Relaxed structures: InOCl on ZrSeS

In the stack, the two sheets are strained by up to about 3% to share a cell.

The stack (Cl24In24O24S14Se14Zr14), relaxed in r2SCAN+rVV10:
114
Lattice="13.1585 0 0 3.3154 13.0051 0 0 0 25.9339" pbc="T T F"
Se 4.394 0 7.011
Se 10.973 0 7.012
Se 1.107 1.857 7.012
Se 7.687 1.857 7.012
Se 4.4 3.715 7.011
Se 10.98 3.714 7.012
Se 7.693 5.572 7.011
Se 14.274 5.572 7.011
Se 4.409 7.43 7.01
Se 10.987 7.43 7.01
Se 7.702 9.288 7.01
Se 14.28 9.289 7.01
Se 4.416 11.147 7.01
Se 10.995 11.147 7.011
Zr 0.003 0 8.622
Zr 6.582 0 8.622
Zr 3.296 1.858 8.623
Zr 9.875 1.858 8.623
Zr 6.589 3.716 8.623
Zr 13.169 3.715 8.622
Zr 3.304 5.573 8.622
Zr 9.882 5.574 8.621
Zr 6.596 7.431 8.62
Zr 13.175 7.432 8.619
Zr 3.31 9.289 8.618
Zr 9.889 9.289 8.62
Zr 6.604 11.147 8.62
Zr 13.183 11.147 8.62
S 8.766 0 10.001
S 5.477 1.858 9.999
S 12.057 1.858 10.004
S 2.19 3.717 10.004
S 8.769 3.719 9.997
S 5.481 5.575 10
S 12.063 5.579 9.991
S 2.2 7.437 9.986
S 8.773 7.431 9.993
S 5.496 9.293 9.988
S 12.067 9.287 9.988
S 8.789 11.149 9.995
S 15.363 11.143 9.989
S 5.499 13.003 9.995
Cl 6.887 0.168 13.305
Cl 1.682 1.258 13.308
Cl 9.635 2.334 13.307
Cl 4.429 3.424 13.304
Cl 12.381 4.499 13.311
Cl 7.178 5.59 13.305
Cl 1.965 6.665 13.316
Cl 9.927 7.758 13.309
Cl 4.706 8.835 13.313
Cl 12.671 9.93 13.314
Cl 7.453 11.006 13.307
Cl 15.412 12.099 13.314
In 0.31 0.171 15.122
In 8.262 1.254 15.121
In 3.055 2.338 15.12
In 11.008 3.421 15.122
In 5.801 4.505 15.121
In 13.753 5.588 15.123
In 8.547 6.672 15.121
In 3.34 7.756 15.125
In 11.292 8.839 15.123
In 6.087 9.925 15.123
In 14.039 11.008 15.125
In 8.832 12.092 15.121
O 4.286 0.712 15.745
O 12.238 1.796 15.747
O 7.032 2.879 15.746
O 1.825 3.963 15.746
O 9.778 5.047 15.745
O 4.571 6.13 15.746
O 12.523 7.214 15.746
O 7.317 8.298 15.745
O 15.269 9.382 15.747
O 10.062 10.466 15.745
O 4.856 11.55 15.745
O 12.807 12.634 15.746
O 6.89 0.17 16.509
O 1.683 1.254 16.51
O 9.635 2.338 16.509
O 4.429 3.421 16.509
O 12.381 4.505 16.511
O 7.173 5.589 16.509
O 1.969 6.673 16.511
O 9.919 7.756 16.51
O 4.714 8.841 16.51
O 12.665 9.923 16.511
O 7.46 11.008 16.51
O 15.41 12.091 16.511
In 10.865 0.713 17.135
In 5.659 1.795 17.135
In 13.611 2.879 17.134
In 8.404 3.964 17.135
In 3.198 5.046 17.135
In 11.15 6.131 17.134
In 5.943 7.215 17.135
In 13.896 8.298 17.135
In 8.689 9.382 17.134
In 3.482 10.466 17.135
In 11.436 11.549 17.135
In 6.228 12.633 17.134
Cl 4.287 0.711 18.945
Cl 12.238 1.796 18.946
Cl 7.032 2.879 18.945
Cl 1.825 3.963 18.946
Cl 9.777 5.048 18.945
Cl 4.571 6.131 18.946
Cl 12.524 7.214 18.945
Cl 7.317 8.299 18.946
Cl 15.269 9.382 18.946
Cl 10.062 10.465 18.945
Cl 4.855 11.55 18.945
Cl 12.808 12.633 18.946
